Relaxed surfaces of AsMn2Pd4 (P-4m2)

Miller indices refer to the conventional cell with roughly a = 4.0 Å, c = 6.8 Å. A slab's termination, or an adsorbate's site, needn't be the most stable one. Unless it was free, the lattice is the bulk crystal's, which may come from another functional.

A (001) slab (4 As, 8 Mn and 16 Pd atoms, net moment 0.6 μB), relaxed in r2SCAN:
28
Lattice="5.6464 0 0 0 5.6464 0 0 0 28.2686" pbc="T T F"
As 0 0 7.321
Pd 4.236 1.411 8.711
Pd 1.411 4.236 8.711
Mn 1.466 1.466 8.817
Mn 4.18 4.18 8.817
Pd 2.823 0 10.634
Pd 0 2.823 10.634
Pd 0 0 10.668
Pd 2.823 2.823 10.653
Mn 4.249 1.397 12.412
Mn 1.397 4.249 12.412
Pd 1.404 1.404 12.649
Pd 4.243 4.243 12.649
As 2.823 2.823 14.11
As 0 0 14.159
Pd 4.227 1.419 15.62
Pd 1.419 4.227 15.62
Mn 1.426 1.426 15.857
Mn 4.221 4.221 15.857
Pd 0 0 17.616
Pd 2.823 0 17.635
Pd 0 2.823 17.635
Pd 2.823 2.823 17.601
Mn 4.289 1.357 19.452
Mn 1.357 4.289 19.452
Pd 1.413 1.413 19.557
Pd 4.234 4.234 19.557
As 2.823 2.823 20.947

A (001) slab (2 As, 4 Mn and 8 Pd atoms, net moment 0.1 μB), relaxed in r2SCAN with the first 7 atoms held:
14
Lattice="3.9926 0 0 0 3.9926 0 0 0 26.7855" pbc="T T F"
Pd 0 0 10.637
Pd 1.996 1.996 10.637
Mn 1.996 0 12.406
Pd 0 1.996 12.651
As 0 0 14.134
Pd 1.996 0 15.617
Mn 0 1.996 15.863
As 0 0 7.243
Pd 1.996 0 8.691
Mn 0 1.996 8.801
Pd 0 0 17.607
Pd 1.996 1.996 17.632
Mn 1.996 0 19.408
Pd 0 1.996 19.53

A (112) slab (10 As, 20 Mn and 40 Pd atoms), relaxed in r2SCAN:
70
Lattice="5.6464 0 0 0 17.978 0 0 0 23.4003" pbc="T T F"
As 2.893 1.788 7.14
As 2.893 10.777 7.14
Pd 4.202 3.884 7.273
Pd 4.202 12.873 7.273
Mn 1.383 4.017 7.373
Pd 2.823 6.291 7.354
Pd 5.637 6.298 7.38
Mn 1.545 8.573 7.44
Mn 1.383 13.006 7.373
Pd 2.823 15.28 7.354
Pd 5.637 15.287 7.38
Mn 1.545 17.562 7.44
Pd 4.239 8.711 7.577
Pd 4.239 17.7 7.577
Pd 1.456 2.041 9.256
Pd 1.456 11.03 9.256
Mn 4.205 2.225 9.411
Mn 4.205 11.214 9.411
As 0.027 0.042 9.508
Mn 4.219 6.772 9.539
As 0.027 9.031 9.508
Mn 4.219 15.761 9.539
Pd 2.797 4.523 9.592
Pd 5.617 4.481 9.553
Pd 2.797 13.512 9.592
Pd 5.617 13.47 9.553
Pd 1.374 6.929 9.665
Pd 1.374 15.918 9.665
Pd 4.217 0.228 11.495
Pd 4.217 9.217 11.495
Mn 1.4 0.485 11.641
Mn 1.4 9.474 11.641
Pd 2.836 2.721 11.7
Pd 5.629 2.721 11.7
As 2.746 7.216 11.7
Pd 2.836 11.71 11.7
Pd 5.629 11.71 11.7
As 2.746 16.205 11.7
Mn 1.4 4.957 11.759
Mn 1.4 13.946 11.759
Pd 4.217 5.214 11.906
Pd 4.217 14.203 11.906
Pd 1.374 7.502 13.736
Pd 1.374 16.491 13.736
Pd 2.797 0.92 13.808
Pd 5.617 0.962 13.847
Pd 2.797 9.909 13.808
Pd 5.617 9.951 13.847
As 0.027 5.4 13.892
Mn 4.219 7.659 13.861
As 0.027 14.389 13.892
Mn 4.219 16.648 13.861
Mn 4.205 3.217 13.989
Mn 4.205 12.206 13.989
Pd 1.456 3.401 14.144
Pd 1.456 12.39 14.144
Pd 4.239 5.72 15.824
Pd 4.239 14.709 15.824
Mn 1.383 1.425 16.027
Mn 1.545 5.858 15.961
Pd 2.823 8.14 16.046
Pd 5.637 8.134 16.021
Mn 1.383 10.414 16.027
Mn 1.545 14.847 15.961
Pd 2.823 17.129 16.046
Pd 5.637 17.123 16.021
Pd 4.202 1.558 16.127
Pd 4.202 10.547 16.127
As 2.893 3.654 16.26
As 2.893 12.643 16.26

A (113) slab (12 As, 24 Mn and 48 Pd atoms), relaxed in r2SCAN:
84
Lattice="5.6464 0 0 0 21.9685 0 0 0 25.0661" pbc="T T F"
As 0.016 0.292 7.202
Pd 1.416 2.221 7.562
Pd 4.246 13.084 7.645
Mn 4.151 2.285 7.67
Mn 1.395 13.18 7.772
Pd 2.817 4.532 8.121
Pd 5.643 4.488 8.085
Pd 2.853 15.393 8.123
Pd 0.007 15.432 8.151
Mn 4.363 6.696 8.606
Mn 1.517 17.587 8.59
As 0.048 8.899 8.735
Pd 1.397 6.811 8.789
Pd 4.233 17.728 8.84
As 2.858 19.789 8.808
Pd 1.36 10.927 9.237
Pd 4.217 21.852 9.176
Mn 4.191 11.029 9.339
Mn 1.43 21.965 9.311
Pd 2.802 2.227 9.909
Pd 5.635 2.226 9.902
Pd 2.808 13.21 9.968
Pd 5.613 13.219 9.983
Mn 1.398 4.464 10.315
Mn 4.24 15.445 10.37
Pd 4.212 4.603 10.472
Pd 1.4 15.583 10.505
As 2.854 6.696 10.717
As 0.059 17.67 10.767
Pd 4.257 8.731 10.854
Pd 1.473 19.68 10.924
Mn 1.358 8.864 11.048
Mn 4.22 19.829 11.084
Pd 0.025 0.04 11.634
Pd 2.823 0.052 11.684
Pd 2.802 11.029 11.675
Pd 5.605 11.058 11.744
Mn 4.254 2.237 12.124
Mn 1.406 13.223 12.199
Pd 1.394 2.441 12.335
Pd 4.191 13.419 12.395
As 5.586 4.452 12.513
As 2.763 15.439 12.553
Pd 1.368 6.472 12.672
Pd 4.217 17.45 12.731
Mn 4.229 6.669 12.867
Mn 1.431 17.655 12.942
Pd 2.781 8.833 13.323
Pd 5.625 8.862 13.392
Pd 0 19.839 13.381
Pd 2.848 19.851 13.431
Mn 1.396 0.062 13.981
Mn 4.181 11.027 14.019
Pd 4.296 0.211 14.141
Pd 1.434 11.16 14.213
As 2.882 2.221 14.299
As 0.031 13.196 14.35
Pd 4.224 4.309 14.561
Pd 1.389 15.288 14.595
Mn 1.417 4.446 14.696
Mn 4.221 15.428 14.751
Pd 2.79 6.672 15.084
Pd 5.631 6.681 15.099
Pd 2.812 17.666 15.164
Pd 5.625 17.665 15.156
Mn 1.368 8.863 15.727
Pd 4.183 8.965 15.83
Mn 4.253 19.895 15.754
Pd 1.394 20.009 15.889
Pd 1.409 2.163 16.226
As 0.035 0.102 16.257
As 2.871 10.993 16.332
Pd 4.22 13.08 16.278
Mn 4.341 2.304 16.476
Mn 1.54 13.195 16.461
Pd 0.03 4.498 16.943
Pd 2.83 4.459 16.916
Pd 5.64 15.36 16.945
Pd 2.82 15.404 16.981
Mn 4.218 6.711 17.295
Pd 1.423 6.807 17.422
Mn 1.328 17.607 17.396
Pd 4.239 17.671 17.504
As 2.839 19.6 17.863
